Relaxed surfaces of Th3AsSe2 (Immm)

Miller indices refer to the conventional cell with roughly a = 4.2 Å, b = 6.0 Å, c = 12.6 Å. A slab's termination, or an adsorbate's site, needn't be the most stable one. Unless it was free, the lattice is the bulk crystal's, which may come from another functional.

A (010) slab (3 As, 6 Se and 9 Th atoms), relaxed in RPBE:
18
Lattice="4.255 0 0 0 12.7182 0 0 0 21.6117" pbc="T T F"
Se 2.127 2.121 7.59
As 2.127 6.359 7.581
Se 2.127 10.597 7.59
Th 0 0 8.017
Th 0 4.302 7.996
Th 0 8.416 7.996
As 0 0 10.806
Th 2.127 2.101 10.806
Se 0 4.234 10.806
Th 2.127 6.359 10.806
Se 0 8.484 10.806
Th 2.127 10.617 10.806
Th 0 0 13.595
Th 0 4.302 13.616
Th 0 8.416 13.616
Se 2.127 2.121 14.022
As 2.127 6.359 14.03
Se 2.127 10.597 14.022

A (010) slab with C added as an adsorbate (6 As, 1 C, 12 Se and 18 Th atoms), relaxed in RPBE with the first 24 atoms held:
37
Lattice="8.5099 0 0 0 12.7182 0 0 0 21.6117" pbc="T T F"
Se 2.127 2.121 6.34
Se 6.382 2.121 6.34
As 2.127 6.359 6.331
As 6.382 6.359 6.331
Se 2.127 10.597 6.34
Se 6.382 10.597 6.34
Th 0 4.302 6.746
Th 4.255 4.302 6.746
Th 0 8.416 6.746
Th 4.255 8.416 6.746
Th 0 0 6.767
Th 4.255 0 6.767
As 0 0 9.556
As 4.255 0 9.556
Th 2.127 2.101 9.556
Th 6.382 2.101 9.556
Se 0 4.234 9.556
Se 4.255 4.234 9.556
Th 2.127 6.359 9.556
Th 6.382 6.359 9.556
Se 0 8.484 9.556
Se 4.255 8.484 9.556
Th 2.127 10.617 9.556
Th 6.382 10.617 9.556
Th 0.068 0.08 12.347
Th 4.187 0.08 12.347
Th 0.102 4.157 12.366
Th 4.153 4.157 12.366
Th 4.468 8.356 12.528
Th 8.297 8.356 12.528
Se 6.382 10.803 12.644
As 6.382 6.054 12.712
As 2.127 6.349 12.718
Se 2.127 10.559 12.718
Se 6.382 2.093 12.753
Se 2.127 2.084 12.95
C 6.382 7.817 13.657

A (010) slab with C added as an adsorbate (6 As, 1 C, 12 Se and 18 Th atoms), relaxed in RPBE with the first 24 atoms held:
37
Lattice="8.5099 0 0 0 12.7182 0 0 0 21.6117" pbc="T T F"
Se 2.127 2.121 6.34
Se 6.382 2.121 6.34
As 2.127 6.359 6.331
As 6.382 6.359 6.331
Se 2.127 10.597 6.34
Se 6.382 10.597 6.34
Th 0 4.302 6.746
Th 4.255 4.302 6.746
Th 0 8.416 6.746
Th 4.255 8.416 6.746
Th 0 0 6.767
Th 4.255 0 6.767
As 0 0 9.556
As 4.255 0 9.556
Th 2.127 2.101 9.556
Th 6.382 2.101 9.556
Se 0 4.234 9.556
Se 4.255 4.234 9.556
Th 2.127 6.359 9.556
Th 6.382 6.359 9.556
Se 0 8.484 9.556
Se 4.255 8.484 9.556
Th 2.127 10.617 9.556
Th 6.382 10.617 9.556
C 2.129 6.36 11.983
Th 4.283 0.002 12.339
Th 8.483 0.002 12.339
Th 0.243 4.522 12.413
Th 4.015 4.521 12.413
Th 0.243 8.202 12.412
Th 4.014 8.203 12.412
Se 2.128 2.109 12.745
Se 6.383 2.209 12.709
As 6.384 6.362 12.683
Se 6.383 10.513 12.706
Se 2.128 10.616 12.745
As 2.13 6.361 13.998

A (010) slab with O added as an adsorbate (6 As, 1 O, 12 Se and 18 Th atoms), relaxed in RPBE with the first 24 atoms held:
37
Lattice="8.5099 0 0 0 12.7182 0 0 0 21.6117" pbc="T T F"
Se 2.127 2.121 6.34
Se 6.382 2.121 6.34
As 2.127 6.359 6.331
As 6.382 6.359 6.331
Se 2.127 10.597 6.34
Se 6.382 10.597 6.34
Th 0 4.302 6.746
Th 4.255 4.302 6.746
Th 0 8.416 6.746
Th 4.255 8.416 6.746
Th 0 0 6.767
Th 4.255 0 6.767
As 0 0 9.556
As 4.255 0 9.556
Th 2.127 2.101 9.556
Th 6.382 2.101 9.556
Se 0 4.234 9.556
Se 4.255 4.234 9.556
Th 2.127 6.359 9.556
Th 6.382 6.359 9.556
Se 0 8.484 9.556
Se 4.255 8.484 9.556
Th 2.127 10.617 9.556
Th 6.382 10.617 9.556
Th 4.255 12.481 12.322
Th 4.255 4.52 12.351
Th 0 8.434 12.384
Th 4.255 8.437 12.378
Th 0 0.381 12.545
Se 2.512 2.115 12.497
Se 5.997 2.115 12.497
Th 0 4.002 12.563
As 2.047 6.365 12.783
As 6.463 6.365 12.783
Se 2.029 10.616 12.793
Se 6.481 10.616 12.793
O 0 2.182 13.791

A (010) slab with O added as an adsorbate (6 As, 1 O, 12 Se and 18 Th atoms), relaxed in RPBE with the first 24 atoms held:
37
Lattice="8.5099 0 0 0 12.7182 0 0 0 21.6117" pbc="T T F"
Se 2.127 2.121 6.34
Se 6.382 2.121 6.34
As 2.127 6.359 6.331
As 6.382 6.359 6.331
Se 2.127 10.597 6.34
Se 6.382 10.597 6.34
Th 0 4.302 6.746
Th 4.255 4.302 6.746
Th 0 8.416 6.746
Th 4.255 8.416 6.746
Th 0 0 6.767
Th 4.255 0 6.767
As 0 0 9.556
As 4.255 0 9.556
Th 2.127 2.101 9.556
Th 6.382 2.101 9.556
Se 0 4.234 9.556
Se 4.255 4.234 9.556
Th 2.127 6.359 9.556
Th 6.382 6.359 9.556
Se 0 8.484 9.556
Se 4.255 8.484 9.556
Th 2.127 10.617 9.556
Th 6.382 10.617 9.556
Th 4.255 12.632 12.346
Th 4.253 4.333 12.377
Th 0 8.46 12.376
Th 4.255 8.506 12.366
Th 0 12.678 12.354
Se 2.185 2.056 12.683
Se 6.324 2.057 12.684
As 2.173 6.434 12.688
As 6.337 6.433 12.688
Se 2.108 10.598 12.8
Se 6.401 10.597 12.8
Th 0.002 4.28 13.008
O 0.004 4.151 14.899

A (010) slab (6 As, 12 Se and 18 Th atoms), relaxed in RPBE with the first 24 atoms held:
36
Lattice="8.5099 0 0 0 12.7182 0 0 0 21.6117" pbc="T T F"
Se 2.127 2.121 6.34
Se 6.382 2.121 6.34
As 2.127 6.359 6.331
As 6.382 6.359 6.331
Se 2.127 10.597 6.34
Se 6.382 10.597 6.34
Th 0 4.302 6.746
Th 4.255 4.302 6.746
Th 0 8.416 6.746
Th 4.255 8.416 6.746
Th 0 0 6.767
Th 4.255 0 6.767
As 0 0 9.556
As 4.255 0 9.556
Th 2.127 2.101 9.556
Th 6.382 2.101 9.556
Se 0 4.234 9.556
Se 4.255 4.234 9.556
Th 2.127 6.359 9.556
Th 6.382 6.359 9.556
Se 0 8.484 9.556
Se 4.255 8.484 9.556
Th 2.127 10.617 9.556
Th 6.382 10.617 9.556
Th 0 12.704 12.346
Th 4.255 12.714 12.347
Th 0 4.306 12.37
Th 4.255 4.303 12.369
Th 0 8.414 12.368
Th 4.255 8.415 12.369
Se 2.12 2.115 12.776
Se 6.389 2.115 12.776
As 2.127 6.359 12.773
As 6.382 6.359 12.773
Se 2.128 10.595 12.774
Se 6.381 10.595 12.774

A (103) slab with C added as an adsorbate (3 As, 1 C, 6 Se and 9 Th atoms), relaxed in RPBE with the first 12 atoms held:
19
Lattice="5.9917 0 0 -2.9958 9.0096 0 0 0 21.68" pbc="T T F"
Se 2.989 6.317 6.333
Se 2.99 0.292 6.394
As -0.005 3.297 6.389
Th -0.005 0.336 6.81
Th 2.991 3.332 6.783
Th -0.007 6.246 6.817
Th -0.001 2.959 9.6
Se 2.995 2.966 9.572
Se 0.001 5.978 9.608
Th 2.997 5.985 9.58
Th 0 8.977 9.59
As 2.996 8.977 9.59
Th 3.014 8.809 12.367
Th 3.199 2.981 12.519
Th -0.249 5.735 12.567
Se 0.218 2.719 12.706
As 2.747 5.931 12.758
Se 0.009 8.839 12.773
C 4.031 4.737 13.712

A (103) slab with O added as an adsorbate (3 As, 1 O, 6 Se and 9 Th atoms), relaxed in RPBE with the first 12 atoms held:
19
Lattice="5.9917 0 0 -2.9958 9.0096 0 0 0 21.68" pbc="T T F"
Se 2.989 6.317 6.333
Se 2.99 0.292 6.394
As -0.005 3.297 6.389
Th -0.005 0.336 6.81
Th 2.991 3.332 6.783
Th -0.007 6.246 6.817
Th -0.001 2.959 9.6
Se 2.995 2.966 9.572
Se 0.001 5.978 9.608
Th 2.997 5.985 9.58
Th 0 8.977 9.59
As 2.996 8.977 9.59
Th 3.006 8.75 12.363
As 3.374 5.914 12.529
Se -0.464 2.612 12.569
Th 2.598 2.988 12.578
Th 0.319 5.651 12.627
Se 0.002 8.794 12.789
O 1.447 4.278 13.894

A (103) slab with O added as an adsorbate (3 As, 1 O, 6 Se and 9 Th atoms), relaxed in RPBE with the first 12 atoms held:
19
Lattice="5.9917 0 0 -2.9958 9.0096 0 0 0 21.68" pbc="T T F"
Se 2.989 6.317 6.333
Se 2.99 0.292 6.394
As -0.005 3.297 6.389
Th -0.005 0.336 6.81
Th 2.991 3.332 6.783
Th -0.007 6.246 6.817
Th -0.001 2.959 9.6
Se 2.995 2.966 9.572
Se 0.001 5.978 9.608
Th 2.997 5.985 9.58
Th 0 8.977 9.59
As 2.996 8.977 9.59
Th -0.01 5.756 12.413
Th 2.984 8.726 12.384
Se -0.008 2.746 12.668
As 2.986 5.831 12.731
Se -0.01 8.72 12.707
Th 2.988 2.823 13.032
O 2.991 2.738 14.917

A (103) slab (3 As, 6 Se and 9 Th atoms), relaxed in RPBE with the first 12 atoms held:
18
Lattice="5.9917 0 0 -2.9958 9.0096 0 0 0 21.68" pbc="T T F"
Se 2.989 6.317 6.333
Se 2.99 0.292 6.394
As -0.005 3.297 6.389
Th -0.005 0.336 6.81
Th 2.991 3.332 6.783
Th -0.007 6.246 6.817
Th -0.001 2.959 9.6
Se 2.995 2.966 9.572
Se 0.001 5.978 9.608
Th 2.997 5.985 9.58
Th 0 8.977 9.59
As 2.996 8.977 9.59
Th 3.001 2.725 12.364
Th 0.005 5.639 12.398
Th 3.005 8.633 12.371
As 3.001 5.673 12.801
Se 0.009 8.677 12.79
Se 0.006 2.654 12.851
